Relaxed surfaces of AgGeAsSe (R3m)

Miller indices refer to the conventional cell with roughly a = 4.1 Å, c = 20.8 Å. A slab's termination, or an adsorbate's site, needn't be the most stable one. Unless it was free, the lattice is the bulk crystal's, which may come from another functional.

A (0001) slab (4 Ag, 4 As, 4 Ge and 4 Se atoms), relaxed in RPBE with the first 8 atoms held:
16
Lattice="4.1798 0 0 0 7.2397 0 0 0 25.9663" pbc="T T F"
Se 2.09 1.207 10.588
Se 0 4.826 10.588
Ag 0 2.413 11.689
Ag 2.09 6.033 11.689
As 0 2.413 14.277
As 2.09 6.033 14.277
Ge 0 0 15.29
Ge 2.09 3.62 15.29
As 4.176 0 7.131
As 2.094 3.62 7.131
Ge 2.085 1.207 8.172
Ge 0.004 4.826 8.172
Se 0.593 0.025 17.687
Se 1.497 3.645 17.687
Ag 2.997 1.705 18.167
Ag 3.273 5.325 18.167

A (0001) slab (4 Ag, 4 As, 4 Ge and 4 Se atoms), relaxed in RPBE with the first 10 atoms held:
16
Lattice="4.1798 0 0 0 7.2397 0 0 0 25.9663" pbc="T T F"
Ag 2.997 1.705 6.549
Ag 3.273 5.325 6.549
Se 0.593 0.025 7.03
Se 1.497 3.645 7.03
Ge 0 0 9.427
Ge 2.09 3.62 9.427
As 0 2.413 10.439
As 2.09 6.033 10.439
Ag 0 2.413 13.027
Ag 2.09 6.033 13.027
Se 2.088 1.207 14.046
Se 0.002 4.826 14.046
Ge 2.087 1.207 16.466
Ge 0.003 4.826 16.466
As 4.177 0 17.506
As 2.092 3.62 17.506

A (0001) slab with CO added as an adsorbate (8 Ag, 8 As, 1 C, 8 Ge, 1 O and 8 Se atoms), relaxed in RPBE with the first 24 atoms held:
34
Lattice="4.1798 7.2397 0 -4.1798 7.2397 0 0 0 25.9663" pbc="T T F"
As -2.086 3.62 5.881
As -0.004 7.239 5.881
As 4.176 7.239 5.881
As -2.086 10.859 5.881
Ge 0.004 4.826 6.922
Ge -2.094 8.446 6.922
Ge 2.085 8.446 6.922
Ge 0.004 12.066 6.922
Se 0 4.826 9.338
Se -2.09 8.446 9.338
Se 2.09 8.446 9.338
Se 0 12.066 9.338
Ag 0 2.413 10.439
Ag -2.09 6.033 10.439
Ag 2.09 6.033 10.439
Ag 0 9.653 10.439
As 0 2.413 13.027
As -2.09 6.033 13.027
As 2.09 6.033 13.027
As 0 9.653 13.027
Ge 0 0 14.04
Ge -2.09 3.62 14.04
Ge 2.09 3.62 14.04
Ge 0 7.24 14.04
Se 0.223 6.79 16.441
Se 3.905 7.542 16.441
Se 1.761 11.361 16.443
Se -1.783 10.605 16.455
Ag -1.984 7.924 16.806
Ag 1.522 8.909 16.836
Ag 0.027 3.966 16.884
Ag -0.53 12.554 17.753
C -0.591 12.478 19.822
O -0.756 12.493 20.956

A (0001) slab with CO added as an adsorbate (8 Ag, 8 As, 1 C, 8 Ge, 1 O and 8 Se atoms), relaxed in RPBE with the first 20 atoms held:
34
Lattice="4.1798 7.2397 0 -4.1798 7.2397 0 0 0 25.9663" pbc="T T F"
Ag -0.907 5.325 6.549
Ag -1.183 8.945 6.549
Ag 2.997 8.945 6.549
Ag -0.907 12.565 6.549
Se 1.497 3.645 7.03
Se -3.587 7.265 7.03
Se 0.593 7.265 7.03
Se 1.497 10.885 7.03
Ge 0 0 9.427
Ge -2.09 3.62 9.427
Ge 2.09 3.62 9.427
Ge 0 7.24 9.427
As 0 2.413 10.439
As -2.09 6.033 10.439
As 2.09 6.033 10.439
As 0 9.653 10.439
Ag 0 2.413 13.027
Ag -2.09 6.033 13.027
Ag 2.09 6.033 13.027
Ag 0 9.653 13.027
Se 0.003 4.826 14.033
Se -2.092 8.446 14.033
Se 2.087 8.446 14.033
Se 0.003 12.066 14.033
Ge 0.005 4.826 16.461
Ge -2.093 8.446 16.461
Ge 2.088 8.446 16.462
Ge 0.005 12.066 16.462
As -2.085 3.62 17.485
As -0.002 7.239 17.484
As 4.178 7.239 17.484
As -2.086 10.86 17.486
O -1.894 8.565 21.737
C -1.795 7.485 22.09

A (0001) slab (8 Ag, 8 As, 8 Ge and 8 Se atoms), relaxed in RPBE with the first 24 atoms held:
32
Lattice="4.1798 7.2397 0 -4.1798 7.2397 0 0 0 25.9663" pbc="T T F"
As -2.086 3.62 5.881
As -0.004 7.239 5.881
As 4.176 7.239 5.881
As -2.086 10.859 5.881
Ge 0.004 4.826 6.922
Ge -2.094 8.446 6.922
Ge 2.085 8.446 6.922
Ge 0.004 12.066 6.922
Se 0 4.826 9.338
Se -2.09 8.446 9.338
Se 2.09 8.446 9.338
Se 0 12.066 9.338
Ag 0 2.413 10.439
Ag -2.09 6.033 10.439
Ag 2.09 6.033 10.439
Ag 0 9.653 10.439
As 0 2.413 13.027
As -2.09 6.033 13.027
As 2.09 6.033 13.027
As 0 9.653 13.027
Ge 0 0 14.04
Ge -2.09 3.62 14.04
Ge 2.09 3.62 14.04
Ge 0 7.24 14.04
Se 0.287 6.718 16.437
Se 3.869 7.746 16.44
Se -1.802 10.332 16.438
Se 1.782 11.368 16.438
Ag 0.033 3.79 16.92
Ag -2.064 7.395 16.927
Ag 1.207 8.991 16.928
Ag -0.892 12.61 16.918

A (0001) slab with CO2H added as an adsorbate (8 Ag, 8 As, 1 C, 8 Ge, 1 H, 2 O and 8 Se atoms), relaxed in RPBE with the first 24 atoms held:
36
Lattice="4.1798 7.2397 0 -4.1798 7.2397 0 0 0 25.9663" pbc="T T F"
As -2.086 3.62 5.881
As -0.004 7.239 5.881
As 4.176 7.239 5.881
As -2.086 10.859 5.881
Ge 0.004 4.826 6.922
Ge -2.094 8.446 6.922
Ge 2.085 8.446 6.922
Ge 0.004 12.066 6.922
Se 0 4.826 9.338
Se -2.09 8.446 9.338
Se 2.09 8.446 9.338
Se 0 12.066 9.338
Ag 0 2.413 10.439
Ag -2.09 6.033 10.439
Ag 2.09 6.033 10.439
Ag 0 9.653 10.439
As 0 2.413 13.027
As -2.09 6.033 13.027
As 2.09 6.033 13.027
As 0 9.653 13.027
Ge 0 0 14.04
Ge -2.09 3.62 14.04
Ge 2.09 3.62 14.04
Ge 0 7.24 14.04
Se 2.006 3.667 16.448
Se 0.319 7.445 16.426
Se 2.066 10.477 16.427
Ag 3.443 7.673 16.49
Ag -0.371 5.037 16.707
Ag -2.1 8.399 17.166
Ag 0.021 12.11 17.173
Se -3.461 6.821 18.797
C 3.382 7.583 19.839
O -0.512 1.629 20.196
O 2.389 6.976 20.164
H 2.918 9.168 20.751

A (0001) slab with CO2H added as an adsorbate (8 Ag, 8 As, 1 C, 8 Ge, 1 H, 2 O and 8 Se atoms), relaxed in RPBE with the first 20 atoms held:
36
Lattice="4.1798 7.2397 0 -4.1798 7.2397 0 0 0 25.9663" pbc="T T F"
Ag -0.907 5.325 6.549
Ag -1.183 8.945 6.549
Ag 2.997 8.945 6.549
Ag -0.907 12.565 6.549
Se 1.497 3.645 7.03
Se -3.587 7.265 7.03
Se 0.593 7.265 7.03
Se 1.497 10.885 7.03
Ge 0 0 9.427
Ge -2.09 3.62 9.427
Ge 2.09 3.62 9.427
Ge 0 7.24 9.427
As 0 2.413 10.439
As -2.09 6.033 10.439
As 2.09 6.033 10.439
As 0 9.653 10.439
Ag 0 2.413 13.027
Ag -2.09 6.033 13.027
Ag 2.09 6.033 13.027
Ag 0 9.653 13.027
Se 0.004 4.827 14.089
Se -2.091 8.446 14.106
Se 2.086 8.447 14.105
Se 0.004 12.068 14.105
Ge 0.006 4.827 16.48
Ge -1.939 8.544 16.478
Ge 1.942 8.541 16.477
Ge 0.007 11.897 16.482
As 0.003 14.465 17.146
As 0.001 7.251 17.58
As -2.075 10.862 17.591
As 2.088 10.86 17.589
C -0.011 14.393 19.192
O 0.025 1.176 19.708
O -0.048 13.379 19.852
H 0.013 1.086 20.686

A (0001) slab (8 Ag, 8 As, 8 Ge and 8 Se atoms), relaxed in RPBE with the first 20 atoms held:
32
Lattice="4.1798 7.2397 0 -4.1798 7.2397 0 0 0 25.9663" pbc="T T F"
Ag -0.907 5.325 6.549
Ag -1.183 8.945 6.549
Ag 2.997 8.945 6.549
Ag -0.907 12.565 6.549
Se 1.497 3.645 7.03
Se -3.587 7.265 7.03
Se 0.593 7.265 7.03
Se 1.497 10.885 7.03
Ge 0 0 9.427
Ge -2.09 3.62 9.427
Ge 2.09 3.62 9.427
Ge 0 7.24 9.427
As 0 2.413 10.439
As -2.09 6.033 10.439
As 2.09 6.033 10.439
As 0 9.653 10.439
Ag 0 2.413 13.027
Ag -2.09 6.033 13.027
Ag 2.09 6.033 13.027
Ag 0 9.653 13.027
Se 0.002 4.828 14.031
Se -2.095 8.447 14.036
Se 2.086 8.447 14.036
Se 0.002 12.068 14.034
Ge 0.003 4.829 16.459
Ge -2.093 8.448 16.464
Ge 2.084 8.448 16.464
Ge 0.003 12.067 16.465
As -2.083 3.622 17.486
As 2.088 3.622 17.486
As -0.004 7.239 17.488
As 4.176 7.243 17.483
